Relaxed structures: R-3m PtCoO2(01-12) on R-3m LiRhO2(10-14)

2 cells of PtCoO2(01-12) on 2 of LiRhO2(10-14), with [2-1-10] along [20-2-1]; the film is strained by +3.5% and −1.5% in the plane and −0.4% along its normal. The learned potential PET-MAD placed the film on the substrate, for up to three pairs of terminations. DFT then relaxed up to 6 Å on each side of the interface, with the rest of the substrate held and the rest of the film rigid, and the same atoms of each slab alone.

The interface (10 Co, 18 Li, 56 O, 10 Pt and 18 Rh atoms), relaxed in r2SCAN+rVV10:
112
Lattice="0 5.8283 0 -6.0686 0 0 0 0 43.2" pbc="T T F"
O -4.555 0.586 7.207
O -1.521 0.586 7.207
Rh -3.039 1.934 7.162
Rh -0.005 1.934 7.162
O -4.556 3.357 7.223
O -1.521 3.357 7.223
Li -3.038 4.983 7.207
Li -0.004 4.983 7.207
O -3.035 2.118 9.139
O 0 2.118 9.139
Li -4.563 0.556 9.205
Li -1.529 0.556 9.205
Rh -4.552 3.495 9.263
Rh -1.518 3.495 9.263
O -3.034 4.878 9.326
O 0 4.878 9.326
O -4.55 3.695 11.35
O -1.516 3.695 11.35
O -4.55 0.66 11.398
O -1.516 0.66 11.398
Li -3.048 2.197 11.43
Li -0.013 2.197 11.43
Rh -3.034 5.09 11.364
Rh 0 5.09 11.364
O -3.034 5.278 13.407
O 0 5.278 13.407
Rh -4.551 0.844 13.454
Rh -1.517 0.844 13.454
O -3.034 2.237 13.502
O 0 2.237 13.502
Li -4.551 3.758 13.454
Li -1.517 3.758 13.454
O -4.551 1.03 15.507
O -1.517 1.03 15.507
Rh -3.034 2.424 15.555
Rh 0 2.424 15.555
O -4.551 3.817 15.602
O -1.517 3.817 15.602
Li -3.034 5.338 15.555
Li 0 5.338 15.555
O -3.034 2.61 17.607
O 0 2.61 17.607
Li -4.551 1.089 17.654
Li -1.517 1.089 17.654
Rh -4.551 4.003 17.654
Rh -1.517 4.003 17.654
O -3.034 5.397 17.702
O 0 5.397 17.702
O -1.507 1.135 19.733
O -4.548 4.186 19.706
O -1.513 4.201 19.691
Li -3.029 2.668 19.76
Li -0.011 2.655 19.753
Rh -6.062 5.582 19.757
Rh -3.031 5.585 19.753
O -4.55 1.146 19.888
Rh -1.511 1.348 21.805
O -3.075 2.707 21.847
Li -4.555 4.148 21.762
Li -1.494 4.223 21.826
O -3.016 5.77 21.788
O -0.006 5.76 21.81
Rh -4.544 1.312 21.905
O -6.013 2.703 21.918
O -1.567 4.201 23.727
O -1.585 1.507 23.762
Rh -3.077 2.886 23.914
Li -5.993 5.628 23.86
Li -2.804 5.676 23.903
Rh -0.104 2.874 24.075
O -4.65 1.472 24.268
O -4.635 4.214 24.35
O -3.009 5.752 25.797
O -2.984 2.848 25.871
Co -4.12 1.361 26.228
Co -4.128 4.311 26.24
Pt -1.078 2.847 26.432
Pt -1.156 5.754 26.43
O -5.22 2.836 26.826
O -5.258 5.754 26.789
O -3.635 1.377 28.093
O -3.634 4.301 28.107
Co -4.737 2.838 28.623
Co -4.746 5.753 28.611
Pt -1.724 1.383 28.677
Pt -1.724 4.293 28.688
O -5.862 1.383 29.163
O -5.86 4.293 29.165
O -4.237 5.752 30.448
O -4.236 2.837 30.455
Co -5.352 1.38 30.972
Pt -2.318 2.837 30.972
Co -5.352 4.294 30.972
Pt -2.318 5.751 30.972
O -0.393 2.837 31.485
O -0.393 5.751 31.485
O -4.832 1.38 32.775
O -4.832 4.294 32.775
Pt -2.906 1.379 33.261
Co -5.936 2.836 33.305
Pt -2.906 4.293 33.261
Co -5.936 5.75 33.305
O -0.979 1.379 33.796
O -0.979 4.293 33.796
O -5.439 2.834 35.14
O -5.439 5.748 35.14
Pt -3.475 2.837 35.54
Pt -3.475 5.752 35.54
Co -0.56 1.375 35.594
Co -0.56 4.289 35.594
O -1.606 2.833 36.097
O -1.606 5.747 36.097

The strained slab of R-3m PtCoO2(01-12) alone (10 Co, 20 O and 10 Pt atoms), relaxed in r2SCAN+rVV10:
40
Lattice="0 5.8283 0 -6.0686 0 0 0 0 24" pbc="T T F"
O -2.947 2.834 6.84
O -2.947 5.748 6.84
Co -3.988 1.377 7.355
Pt -1.076 2.834 7.407
Co -3.988 4.291 7.355
Pt -1.076 5.748 7.407
O -5.179 2.834 7.825
O -5.179 5.748 7.825
O -3.584 1.377 9.165
O -3.584 4.291 9.165
Pt -1.672 1.377 9.698
Co -4.703 2.834 9.652
Pt -1.672 4.291 9.698
Co -4.703 5.748 9.652
O -5.819 1.377 10.188
O -5.819 4.291 10.188
O -4.196 2.834 11.485
O -4.196 5.748 11.485
Co -5.309 1.377 12.002
Pt -2.275 2.834 12.002
Co -5.309 4.291 12.002
Pt -2.275 5.748 12.002
O -0.35 2.833 12.515
O -0.35 5.748 12.515
O -4.789 1.377 13.805
O -4.789 4.291 13.805
Pt -2.863 1.376 14.291
Co -5.893 2.833 14.335
Pt -2.863 4.29 14.291
Co -5.893 5.747 14.335
O -0.936 1.376 14.826
O -0.936 4.29 14.826
O -5.396 2.831 16.17
O -5.396 5.745 16.17
Co -0.517 1.372 16.624
Pt -3.433 2.834 16.57
Co -0.517 4.286 16.624
Pt -3.433 5.748 16.57
O -1.563 2.83 17.127
O -1.563 5.744 17.127
